Relaxed structures: Pbcn Mo2C(010) on P63/mmc Mg(10-10)

2 cells of Mo2C(010) on 3 of Mg(10-10), with [001] along [0001]; the film is strained by +0.6% and −0.2% in the plane and −0.1% along its normal. The learned potential PET-MAD placed the film on the substrate, for up to three pairs of terminations. DFT then relaxed up to 6 Å on each side of the interface, with the rest of the substrate held and the rest of the film rigid, and the same atoms of each slab alone.

The interface (16 C, 30 Mg and 32 Mo atoms), relaxed in r2SCAN+rVV10:
78
Lattice="0 5.2365 0 -9.4253 0 0 0 0 38.4" pbc="T T F"
Mg -6.287 3.925 7.197
Mg -3.146 3.925 7.197
Mg -0.004 3.925 7.197
Mg -7.858 1.307 7.961
Mg -4.717 1.307 7.961
Mg -1.575 1.307 7.961
Mg -7.857 3.926 9.887
Mg -4.716 3.926 9.887
Mg -1.574 3.926 9.887
Mg -6.285 1.31 10.739
Mg -3.144 1.31 10.739
Mg -0.002 1.31 10.739
Mg -6.284 3.927 12.593
Mg -3.142 3.927 12.593
Mg 0 3.927 12.593
Mg -7.854 1.309 13.5
Mg -4.713 1.309 13.5
Mg -1.571 1.309 13.5
Mg -7.872 3.923 15.344
Mg -4.719 3.939 15.33
Mg -1.569 3.941 15.435
Mg -9.346 1.275 16.222
Mg -3.212 1.37 16.181
Mg -6.276 1.312 16.271
Mg -6.317 3.935 17.981
Mg -3.264 4.142 18.164
Mg -9.375 3.716 18.282
Mg -1.617 1.248 18.627
Mg -7.826 0.898 19.174
Mg -4.658 1.835 19.164
C -6.217 1.374 20.625
C -1.47 1.415 20.713
Mo -7.207 3.197 20.71
Mo -5.223 4.788 20.686
Mo -2.468 3.174 20.75
Mo -0.5 4.871 20.815
C -8.543 4.007 22.125
C -3.854 4.009 22.091
Mo -7.358 0.518 22.229
Mo -2.672 0.513 22.232
Mo -5.042 2.256 22.216
Mo -0.319 2.281 22.255
Mo -7.334 3.124 23.639
Mo -2.638 3.12 23.642
Mo -5.066 4.889 23.626
C -8.546 1.392 23.72
C -3.858 1.393 23.712
Mo -0.346 4.905 23.661
Mo -7.395 0.492 25.207
Mo -2.686 0.495 25.199
Mo -5.009 2.29 25.202
Mo -0.294 2.293 25.204
C -6.198 4.013 25.211
C -1.495 4.009 25.211
C -6.203 1.394 26.694
C -1.49 1.394 26.694
Mo -7.405 3.112 26.686
Mo -2.693 3.112 26.686
Mo -5.001 4.911 26.688
Mo -0.289 4.911 26.688
Mo -7.365 0.493 28.228
Mo -2.653 0.493 28.228
Mo -5.045 2.292 28.231
Mo -0.332 2.292 28.231
C -8.56 4.01 28.201
C -3.848 4.01 28.201
C -8.56 1.391 29.747
C -3.848 1.391 29.747
Mo -7.35 3.106 29.676
Mo -2.638 3.106 29.676
Mo -5.053 4.908 29.682
Mo -0.34 4.908 29.682
Mo -7.175 0.498 31.053
Mo -2.462 0.498 31.053
Mo -5.24 2.281 31.051
Mo -0.527 2.281 31.051
C -6.206 4.008 31.272
C -1.494 4.008 31.272

The strained slab of Pbcn Mo2C(010) alone (16 C and 32 Mo atoms), relaxed in r2SCAN+rVV10:
48
Lattice="0 5.2365 0 -9.4253 0 0 0 0 24" pbc="T T F"
C -6.205 1.396 6.653
C -1.493 1.396 6.653
Mo -7.119 3.15 6.819
Mo -2.406 3.15 6.819
Mo -5.291 4.879 6.819
Mo -0.579 4.879 6.819
C -8.561 4.014 8.121
C -3.849 4.014 8.121
Mo -7.325 0.472 8.299
Mo -2.612 0.472 8.299
Mo -5.085 2.32 8.299
Mo -0.373 2.32 8.299
C -8.561 1.396 9.733
C -3.849 1.396 9.733
Mo -7.351 3.109 9.694
Mo -2.638 3.109 9.694
Mo -5.059 4.92 9.694
Mo -0.346 4.92 9.694
Mo -7.401 0.504 11.253
Mo -2.689 0.504 11.253
Mo -5.009 2.288 11.254
Mo -0.296 2.288 11.254
C -6.205 4.014 11.253
C -1.492 4.014 11.253
C -6.205 1.397 12.742
C -1.492 1.397 12.742
Mo -7.407 3.115 12.735
Mo -2.694 3.115 12.735
Mo -5.003 4.914 12.736
Mo -0.291 4.914 12.736
C -8.562 4.013 14.249
C -3.85 4.013 14.249
Mo -7.367 0.496 14.276
Mo -2.655 0.496 14.276
Mo -5.046 2.295 14.279
Mo -0.334 2.295 14.279
Mo -7.352 3.109 15.724
Mo -2.639 3.109 15.724
Mo -5.054 4.911 15.73
Mo -0.342 4.911 15.73
C -8.562 1.394 15.796
C -3.85 1.394 15.796
Mo -7.177 0.501 17.101
Mo -2.464 0.501 17.101
Mo -5.242 2.284 17.099
Mo -0.529 2.284 17.099
C -6.208 4.011 17.32
C -1.496 4.011 17.32

The interface (16 C, 30 Mg and 32 Mo atoms), relaxed in r2SCAN+rVV10:
78
Lattice="0 5.2365 0 -9.4253 0 0 0 0 38.4" pbc="T T F"
Mg -6.287 3.925 7.17
Mg -3.146 3.925 7.17
Mg -0.004 3.925 7.17
Mg -7.858 1.307 7.933
Mg -4.717 1.307 7.933
Mg -1.575 1.307 7.933
Mg -7.857 3.926 9.86
Mg -4.716 3.926 9.86
Mg -1.574 3.926 9.86
Mg -6.285 1.31 10.712
Mg -3.144 1.31 10.712
Mg -0.002 1.31 10.712
Mg -6.284 3.927 12.566
Mg -3.142 3.927 12.566
Mg 0 3.927 12.566
Mg -7.854 1.309 13.473
Mg -4.713 1.309 13.473
Mg -1.571 1.309 13.473
Mg -8.002 3.948 15.172
Mg -4.783 3.993 15.231
Mg -1.617 3.769 15.624
Mg -6.252 1.478 16.153
Mg -3.067 1.051 16.273
Mg -9.311 1.334 16.47
Mg -6.99 4.387 17.811
Mg -4.375 3.04 17.953
Mg -1.941 2.192 19.023
Mg -4.458 0.279 19.148
Mg -0.155 4.824 19.059
Mg -7.17 1.879 19.152
C -1.105 0.926 20.614
C -5.825 1 20.663
Mo -4.579 2.647 20.837
Mo -7.056 4.578 20.801
Mo -9.315 2.558 20.912
Mo -2.334 4.548 20.887
Mo -9.284 0.056 22.138
Mo -2.36 1.835 22.129
C -5.839 3.604 22.133
Mo -4.622 0.091 22.167
Mo -7.037 1.867 22.171
C -1.12 3.57 22.177
C -8.184 0.956 23.697
C -3.469 0.975 23.696
Mo -4.701 2.706 23.738
Mo -6.95 4.47 23.744
Mo -9.423 2.677 23.762
Mo -2.236 4.483 23.754
Mo -9.387 0.072 25.185
Mo -4.683 0.078 25.181
Mo -6.974 1.853 25.183
Mo -2.268 1.858 25.182
C -8.182 3.577 25.184
C -3.471 3.591 25.183
C -5.828 0.966 26.729
C -1.115 0.966 26.729
Mo -9.333 2.687 26.733
Mo -4.621 2.687 26.733
Mo -7.034 4.481 26.734
Mo -2.321 4.481 26.734
Mo -9.331 0.084 28.194
Mo -4.618 0.084 28.194
Mo -7.039 1.843 28.192
Mo -2.326 1.843 28.192
C -5.828 3.582 28.185
C -1.115 3.582 28.185
C -8.186 0.963 29.788
C -3.474 0.963 29.788
Mo -4.737 2.682 29.768
Mo -0.025 2.682 29.768
Mo -6.923 4.482 29.767
Mo -2.21 4.482 29.767
Mo -6.939 2.028 30.98
Mo -2.227 2.028 30.98
Mo -4.721 5.133 30.978
Mo -0.009 5.133 30.978
C -8.181 3.583 31.307
C -3.468 3.583 31.307

The strained slab of Pbcn Mo2C(010) alone (16 C and 32 Mo atoms), relaxed in r2SCAN+rVV10:
48
Lattice="0 5.2365 0 -9.4253 0 0 0 0 24" pbc="T T F"
C -5.835 0.971 6.677
C -1.122 0.971 6.677
Mo -9.287 2.531 6.98
Mo -4.574 2.531 6.981
Mo -7.096 4.648 6.98
Mo -2.383 4.648 6.981
Mo -9.283 0.072 8.172
Mo -4.571 0.072 8.172
Mo -7.099 1.87 8.172
Mo -2.386 1.869 8.173
C -5.835 3.589 8.158
C -1.122 3.589 8.158
C -8.191 0.971 9.739
C -3.478 0.971 9.74
Mo -4.725 2.724 9.782
Mo -0.012 2.724 9.782
Mo -6.945 4.455 9.781
Mo -2.233 4.455 9.781
Mo -9.391 0.09 11.233
Mo -4.679 0.09 11.233
Mo -6.991 1.854 11.233
Mo -2.278 1.854 11.233
C -8.191 3.59 11.225
C -3.478 3.59 11.225
C -5.835 0.972 12.77
C -1.123 0.972 12.77
Mo -9.34 2.692 12.774
Mo -4.628 2.692 12.774
Mo -7.041 4.487 12.775
Mo -2.328 4.487 12.775
Mo -9.338 0.09 14.235
Mo -4.625 0.09 14.235
Mo -7.046 1.849 14.234
Mo -2.333 1.849 14.234
C -5.835 3.588 14.226
C -1.123 3.588 14.226
C -8.194 0.969 15.829
C -3.481 0.969 15.829
Mo -4.744 2.688 15.81
Mo -0.032 2.688 15.81
Mo -6.93 4.488 15.808
Mo -2.217 4.488 15.808
Mo -6.946 2.034 17.021
Mo -2.234 2.034 17.021
Mo -4.729 5.138 17.019
Mo -0.016 5.138 17.019
C -8.188 3.589 17.348
C -3.475 3.589 17.348
